Relaxed structures: Cs2CuAuI6

In Cs2CuAuI6, every I atom was replaced by Cl or Br. Each began in the structure of Cs2CuAuI6, and the atoms and the lattice relaxed within its symmetry.

Cs2CuAuI6 (I4/mmm), relaxed in SOGGA11 (VASP):
{"group": "I4/mmm", "cell": {"a": 9.756, "c": 14.008}, "sites": [["Au", "2b", 0, 0, 0.5], ["Cs", "4d", 0, 0.5, 0.25], ["Cu", "2a", 0, 0, 0], ["I", "4e", 0, 0, 0.1767], ["I", "8h", 0.1931, 0.1931, 0.5]]}

Cs2CuAuCl6 (I4/mmm), relaxed in SOGGA11 (VASP):
{"group": "I4/mmm", "cell": {"a": 8.569, "c": 12.364}, "sites": [["Au", "2b", 0, 0, 0.5], ["Cl", "4e", 0, 0, 0.1748], ["Cl", "8h", 0.1931, 0.1931, 0.5], ["Cs", "4d", 0, 0.5, 0.25], ["Cu", "2a", 0, 0, 0]]}

Cs2CuAuBr6 (I4/mmm), relaxed in HSE06 (VASP) (doubtful: two programs disagree under PBEsol):
{"group": "I4/mmm", "cell": {"a": 7.793, "c": 11.574}, "sites": [["Au", "2b", 0, 0, 0.5], ["Br", "4e", 0, 0, 0.1969], ["Br", "8h", 0.2232, 0.2232, 0.5], ["Cs", "4d", 0, 0.5, 0.25], ["Cu", "2a", 0, 0, 0]]}

Cs2CuAuBr6 (I4/mmm), relaxed in SOGGA11 (VASP):
{"group": "I4/mmm", "cell": {"a": 9.053, "c": 13.048}, "sites": [["Au", "2b", 0, 0, 0.5], ["Br", "4e", 0, 0, 0.1762], ["Br", "8h", 0.1939, 0.1939, 0.5], ["Cs", "4d", 0, 0.5, 0.25], ["Cu", "2a", 0, 0, 0]]}

Cs2CuAuBr6 (I4/mmm), held on the lattice of Cs2CuAuI6, relaxed in HSE06 (VASP) (doubtful: two programs disagree under PBEsol):
{"group": "I4/mmm", "cell": {"a": 8.381, "c": 12.299}, "sites": [["Au", "2b", 0, 0, 0.5], ["Br", "4e", 0, 0, 0.1837], ["Br", "8h", 0.2071, 0.2071, 0.5], ["Cs", "4d", 0, 0.5, 0.25], ["Cu", "2a", 0, 0, 0]]}

Cs2CuAuBr6 (I4/mmm), held on the lattice of Cs2CuAuI6, relaxed in PBEsol (VASP) (doubtful: two programs disagree under PBEsol):
{"group": "I4/mmm", "cell": {"a": 8.053, "c": 11.776}, "sites": [["Au", "2b", 0, 0, 0.5], ["Br", "4e", 0, 0, 0.1904], ["Br", "8h", 0.2177, 0.2177, 0.5], ["Cs", "4d", 0, 0.5, 0.25], ["Cu", "2a", 0, 0, 0]]}

Cs2CuAuBr6 (I4/mmm), held on the lattice of Cs2CuAuI6, relaxed in r2SCAN (VASP) (doubtful: two programs disagree under PBEsol):
{"group": "I4/mmm", "cell": {"a": 8.274, "c": 12.077}, "sites": [["Au", "2b", 0, 0, 0.5], ["Br", "4e", 0, 0, 0.1867], ["Br", "8h", 0.2128, 0.2128, 0.5], ["Cs", "4d", 0, 0.5, 0.25], ["Cu", "2a", 0, 0, 0]]}

Cs2CuAuBr6 (I4/mmm), held on the lattice of Cs2CuAuI6, relaxed in SOGGA11 (VASP):
{"group": "I4/mmm", "cell": {"a": 9.752, "c": 14.009}, "sites": [["Au", "2b", 0, 0, 0.5], ["Br", "4e", 0, 0, 0.1648], ["Br", "8h", 0.1808, 0.1808, 0.5], ["Cs", "4d", 0, 0.5, 0.25], ["Cu", "2a", 0, 0, 0]]}
